Relaxed structures: Pd(001) on Pb-ended PbTiO3(100) (tetragonal perovskite structure)

The metal film is strained to fit the substrate, and the learned potential PET-MAD placed it. DFT then relaxed the substrate's upper half and the film's two nearest planes, with the rest of the film rigid.

The substrate's slab alone (36 O, 12 Pb and 12 Ti atoms), relaxed in r2SCAN+rVV10:
60
Lattice="7.7487 0 0 0 8.43 0 0 0 29.1371" pbc="T T F"
O 0 1.622 5.5
O 3.874 1.622 5.5
O 0 5.837 5.5
O 3.874 5.837 5.5
O 1.937 3.693 5.649
O 5.811 3.693 5.649
O 1.937 7.908 5.649
O 5.811 7.908 5.649
Ti 1.937 1.942 5.698
Ti 5.811 1.942 5.698
Ti 1.937 6.157 5.698
Ti 5.811 6.157 5.698
Pb 0 4.158 7.38
Pb 3.874 4.158 7.38
Pb 0 8.373 7.38
Pb 3.874 8.373 7.38
O 1.937 1.634 7.504
O 5.811 1.634 7.504
O 1.937 5.849 7.504
O 5.811 5.849 7.504
O 0 1.606 9.474
O 3.874 1.606 9.474
Ti 1.937 1.966 9.474
Ti 5.812 1.966 9.474
O 1.937 3.73 9.474
O 5.812 3.73 9.474
O 0 5.821 9.474
O 3.874 5.821 9.474
Ti 1.937 6.181 9.474
Ti 5.812 6.181 9.474
O 1.937 7.945 9.474
O 5.812 7.945 9.474
Pb -0.001 0.028 11.34
Pb 3.875 4.244 11.338
Pb 3.874 0.034 11.353
O 1.94 1.609 11.382
O 5.808 1.61 11.382
Pb -0.001 4.252 11.355
O 1.941 5.823 11.382
O 5.807 5.822 11.382
O -0.001 1.55 13.309
O 0 5.843 13.338
O 3.874 5.757 13.33
O 3.874 1.624 13.359
Ti 1.926 1.98 13.384
Ti 5.823 1.981 13.383
O 1.888 3.758 13.391
O 5.86 3.759 13.391
Ti 1.944 6.197 13.384
Ti 5.805 6.197 13.385
O 1.999 7.975 13.383
O 5.75 7.975 13.382
Pb 0 0.199 15.225
Pb 3.876 0.199 15.179
O 1.903 1.591 15.216
O 5.842 1.591 15.216
Pb 0.003 4.43 15.199
Pb 3.874 4.397 15.202
O 1.94 5.813 15.215
O 5.805 5.816 15.214

The substrate's slab alone (36 O, 12 Pb and 12 Ti atoms), relaxed in r2SCAN+rVV10:
60
Lattice="7.7487 0 0 0 8.43 0 0 0 29.1371" pbc="T T F"
O 0 1.622 5.5
O 3.874 1.622 5.5
O 0 5.837 5.5
O 3.874 5.837 5.5
O 1.937 3.693 5.649
O 5.811 3.693 5.649
O 1.937 7.908 5.649
O 5.811 7.908 5.649
Ti 1.937 1.942 5.698
Ti 5.811 1.942 5.698
Ti 1.937 6.157 5.698
Ti 5.811 6.157 5.698
Pb 0 4.158 7.38
Pb 3.874 4.158 7.38
Pb 0 8.373 7.38
Pb 3.874 8.373 7.38
O 1.937 1.634 7.504
O 5.811 1.634 7.504
O 1.937 5.849 7.504
O 5.811 5.849 7.504
O 0 1.606 9.474
O 3.874 1.606 9.474
Ti 1.937 1.966 9.474
Ti 5.812 1.966 9.474
O 1.937 3.73 9.474
O 5.812 3.73 9.474
O 0 5.821 9.474
O 3.874 5.821 9.474
Ti 1.937 6.181 9.474
Ti 5.812 6.181 9.474
O 1.937 7.945 9.474
O 5.812 7.945 9.474
Pb 0 0.032 11.336
Pb 3.874 0.032 11.336
Pb 0 4.247 11.336
Pb 3.874 4.247 11.336
O 1.937 1.607 11.375
O 5.812 1.607 11.375
O 1.937 5.822 11.375
O 5.812 5.822 11.375
O 0 1.58 13.326
O 3.875 1.58 13.326
O 0 5.795 13.326
O 3.875 5.795 13.326
Ti 1.937 1.978 13.375
Ti 5.812 1.978 13.375
O 1.938 3.755 13.375
O 5.812 3.755 13.375
Ti 1.937 6.193 13.375
Ti 5.812 6.193 13.375
O 1.938 7.969 13.375
O 5.812 7.969 13.375
Pb 0 0.194 15.19
Pb 3.874 0.194 15.19
O 1.938 1.59 15.208
O 5.812 1.59 15.208
Pb 0 4.409 15.19
Pb 3.874 4.409 15.19
O 1.938 5.805 15.208
O 5.812 5.805 15.208

The strained film alone (36 Pd atoms), relaxed in r2SCAN+rVV10:
36
Lattice="7.7487 0 0 0 8.43 0 0 0 29.1371" pbc="T T F"
Pd 2.444 1.426 17.45
Pd 5.027 1.426 17.45
Pd 7.61 1.426 17.45
Pd 2.444 4.236 17.45
Pd 5.027 4.236 17.45
Pd 7.61 4.236 17.45
Pd 2.444 7.046 17.45
Pd 5.027 7.046 17.45
Pd 7.61 7.046 17.45
Pd 1.154 0.022 19.428
Pd 3.737 0.022 19.428
Pd 6.32 0.022 19.428
Pd 1.154 2.832 19.428
Pd 3.737 2.832 19.428
Pd 6.32 2.832 19.428
Pd 1.154 5.641 19.428
Pd 3.737 5.641 19.428
Pd 6.32 5.641 19.428
Pd 2.447 1.428 21.423
Pd 5.03 1.428 21.423
Pd 7.613 1.428 21.423
Pd 2.447 4.238 21.423
Pd 5.03 4.238 21.423
Pd 7.613 4.238 21.423
Pd 2.447 7.048 21.423
Pd 5.03 7.048 21.423
Pd 7.613 7.048 21.423
Pd 1.156 0.023 23.369
Pd 3.739 0.023 23.369
Pd 6.322 0.023 23.369
Pd 1.156 2.833 23.369
Pd 3.739 2.833 23.369
Pd 6.322 2.833 23.369
Pd 1.156 5.643 23.369
Pd 3.739 5.643 23.369
Pd 6.322 5.643 23.369
